Relaxed structures from a DFT study of Ni(CH2CHCH2)2 adsorbed on Si-terminated NiSi2(111)

They can include metastable forms and reference structures, such as a clean host or a free molecule. Learned potentials proposed many of the starting structures, and made any amorphous part.

A slab (C6H10Ni37Si72), relaxed in rev-vdW-DF2 with the first 54 atoms held:
125
Lattice="11.5344 0 0 -5.7672 9.9891 0 0 0 27.5" pbc="T T F"
Si 0 2.22 6
Si 3.845 2.22 6
Si 7.69 2.22 6
Si -1.922 5.55 6
Si 1.922 5.55 6
Si 5.767 5.55 6
Si -3.845 8.879 6
Si 0 8.879 6
Si 3.845 8.879 6
Ni 1.922 1.11 6.785
Ni 5.767 1.11 6.785
Ni 9.612 1.11 6.785
Ni 0 4.44 6.785
Ni 3.845 4.44 6.785
Ni 7.69 4.44 6.785
Ni -1.922 7.769 6.785
Ni 1.922 7.769 6.785
Ni 5.767 7.769 6.785
Si 0 0 7.57
Si 3.845 0 7.57
Si 7.69 0 7.57
Si -1.922 3.33 7.57
Si 1.922 3.33 7.57
Si 5.767 3.33 7.57
Si -3.845 6.659 7.57
Si 0 6.659 7.57
Si 3.845 6.659 7.57
Si 1.922 1.11 9.139
Si 5.767 1.11 9.139
Si 9.612 1.11 9.139
Si 0 4.44 9.139
Si 3.845 4.44 9.139
Si 7.69 4.44 9.139
Si -1.922 7.769 9.139
Si 1.922 7.769 9.139
Si 5.767 7.769 9.139
Ni 0 0 9.924
Ni 3.845 0 9.924
Ni 7.69 0 9.924
Ni -1.922 3.33 9.924
Ni 1.922 3.33 9.924
Ni 5.767 3.33 9.924
Ni -3.845 6.659 9.924
Ni 0 6.659 9.924
Ni 3.845 6.659 9.924
Si 0 2.22 10.709
Si 3.845 2.22 10.709
Si 7.69 2.22 10.709
Si -1.922 5.55 10.709
Si 1.922 5.55 10.709
Si 5.767 5.55 10.709
Si -3.845 8.879 10.709
Si 0 8.879 10.709
Si 3.845 8.879 10.709
Si -1.894 3.309 12.279
Si 1.95 3.308 12.28
Si 5.795 3.307 12.291
Si -3.821 6.639 12.278
Si 0.03 6.649 12.27
Si 3.877 6.646 12.276
Si -5.741 9.965 12.273
Si -1.898 9.969 12.283
Si 1.959 9.968 12.278
Ni 0.024 2.189 13.047
Ni -1.885 5.539 13.037
Ni 1.95 5.539 13.039
Ni 3.869 2.194 13.062
Ni 7.73 2.189 13.052
Ni 5.794 5.537 13.057
Ni -3.827 8.853 13.056
Ni 0.036 8.864 13.051
Ni 3.885 8.857 13.079
Si 0.032 4.415 13.813
Si 3.873 4.423 13.829
Si 7.721 4.415 13.825
Si -1.892 7.755 13.826
Si 1.945 1.082 13.867
Si 5.802 1.094 13.858
Si 9.645 1.088 13.89
Si 5.803 7.742 13.903
Si 1.951 7.751 13.856
Si 0.05 2.176 15.444
Si -1.889 5.509 15.443
Si 1.953 5.523 15.44
Si 3.889 2.188 15.477
Si 7.756 2.164 15.467
Si 5.816 5.521 15.474
Si -3.809 8.833 15.465
Si 0.037 8.848 15.461
Si 3.897 8.841 15.476
Ni 5.816 1.08 16.142
Ni 0.047 4.379 16.073
Ni 3.863 4.42 16.093
Ni 7.72 4.377 16.069
Ni -1.902 7.74 16.093
Ni 1.959 7.741 16.143
Ni 1.968 1.07 16.166
Ni 9.673 1.079 16.206
Ni 5.831 7.721 16.223
Si 1.951 3.318 16.903
Si 5.803 3.324 16.925
Si 0.004 6.591 16.898
Si 3.862 6.62 16.907
Si -1.874 9.938 16.903
Si -5.712 9.954 16.902
Si 1.95 9.952 16.925
Si -1.892 3.368 16.985
Si -3.738 6.524 17.045
Ni 8.544 4.803 18.437
C 5.628 3.584 18.831
C -0.209 6.559 18.807
H 7.963 2.102 18.92
H 4.927 4.425 18.942
H -0.549 7.57 19.088
H 5.111 2.681 19.21
H 0.814 6.427 19.204
C -1.096 5.504 19.39
C 7.997 3.015 19.523
H -0.618 4.528 19.525
C 6.895 3.845 19.578
C -2.261 5.775 20.101
H -2.612 6.809 20.172
H 8.763 3.027 20.302
H 6.836 4.604 20.364
H -2.582 5.116 20.91

A slab (C6H10Ni37Si72), relaxed in rev-vdW-DF2 with the first 54 atoms held:
125
Lattice="11.5344 0 0 -5.7672 9.9891 0 0 0 27.5" pbc="T T F"
Si 0 2.22 6
Si 3.845 2.22 6
Si 7.69 2.22 6
Si -1.922 5.55 6
Si 1.922 5.55 6
Si 5.767 5.55 6
Si -3.845 8.879 6
Si 0 8.879 6
Si 3.845 8.879 6
Ni 1.922 1.11 6.785
Ni 5.767 1.11 6.785
Ni 9.612 1.11 6.785
Ni 0 4.44 6.785
Ni 3.845 4.44 6.785
Ni 7.69 4.44 6.785
Ni -1.922 7.769 6.785
Ni 1.922 7.769 6.785
Ni 5.767 7.769 6.785
Si 0 0 7.57
Si 3.845 0 7.57
Si 7.69 0 7.57
Si -1.922 3.33 7.57
Si 1.922 3.33 7.57
Si 5.767 3.33 7.57
Si -3.845 6.659 7.57
Si 0 6.659 7.57
Si 3.845 6.659 7.57
Si 1.922 1.11 9.139
Si 5.767 1.11 9.139
Si 9.612 1.11 9.139
Si 0 4.44 9.139
Si 3.845 4.44 9.139
Si 7.69 4.44 9.139
Si -1.922 7.769 9.139
Si 1.922 7.769 9.139
Si 5.767 7.769 9.139
Ni 0 0 9.924
Ni 3.845 0 9.924
Ni 7.69 0 9.924
Ni -1.922 3.33 9.924
Ni 1.922 3.33 9.924
Ni 5.767 3.33 9.924
Ni -3.845 6.659 9.924
Ni 0 6.659 9.924
Ni 3.845 6.659 9.924
Si 0 2.22 10.709
Si 3.845 2.22 10.709
Si 7.69 2.22 10.709
Si -1.922 5.55 10.709
Si 1.922 5.55 10.709
Si 5.767 5.55 10.709
Si -3.845 8.879 10.709
Si 0 8.879 10.709
Si 3.845 8.879 10.709
Si -1.888 3.311 12.275
Si 1.951 3.31 12.275
Si 5.799 3.315 12.282
Si -3.82 6.639 12.282
Si 0.031 6.639 12.275
Si 3.884 6.639 12.283
Si -5.735 9.968 12.277
Si -1.904 9.968 12.268
Si 1.968 9.97 12.268
Ni 0.035 8.872 13.026
Ni 0.034 2.199 13.056
Ni 3.873 2.19 13.052
Ni 7.729 2.191 13.054
Ni -1.889 5.531 13.062
Ni 1.956 5.53 13.06
Ni 5.801 5.531 13.085
Ni -3.819 8.856 13.071
Ni 3.889 8.855 13.072
Si 5.803 1.092 13.837
Si 3.874 4.411 13.838
Si 7.733 4.412 13.839
Si -1.883 7.755 13.807
Si 1.956 7.754 13.806
Si 1.948 1.084 13.867
Si 9.659 1.084 13.868
Si 0.036 4.409 13.852
Si 5.805 7.744 13.896
Si 3.884 2.179 15.43
Si 7.761 2.179 15.432
Si 0.055 8.858 15.388
Si 0.055 2.189 15.453
Si -1.862 5.517 15.457
Si 1.973 5.517 15.458
Si 5.823 5.499 15.505
Si -3.816 8.841 15.478
Si 3.927 8.842 15.48
Ni 5.823 1.087 16.14
Ni 3.887 4.378 16.126
Ni 7.759 4.379 16.127
Ni -1.852 7.756 16.074
Ni 1.964 7.758 16.074
Ni 1.952 1.07 16.177
Ni 9.694 1.071 16.18
Ni 0.056 4.409 16.16
Ni 5.822 7.708 16.204
Si -1.854 9.96 16.83
Si 1.963 9.961 16.83
Si -1.864 3.29 16.895
Si 1.973 3.29 16.893
Si 5.822 3.302 16.899
Si -3.757 6.597 16.911
Si 3.868 6.596 16.912
Si 0.054 6.659 16.868
Si -5.712 9.899 17.047
H -3.113 8.902 18.639
H 3.214 8.898 18.637
C -3.519 6.733 18.803
C 3.621 6.73 18.803
Ni 5.817 8.537 18.854
H -2.495 6.376 19.033
H 2.596 6.373 19.029
C -3.722 8.171 19.185
C 3.823 8.169 19.184
H 4.331 6.062 19.322
H 7.305 6.064 19.32
C -4.323 8.588 20.364
C 4.422 8.588 20.364
H -4.218 9.624 20.698
H 4.315 9.624 20.696
H 4.7 7.868 21.136
H 6.933 7.867 21.135
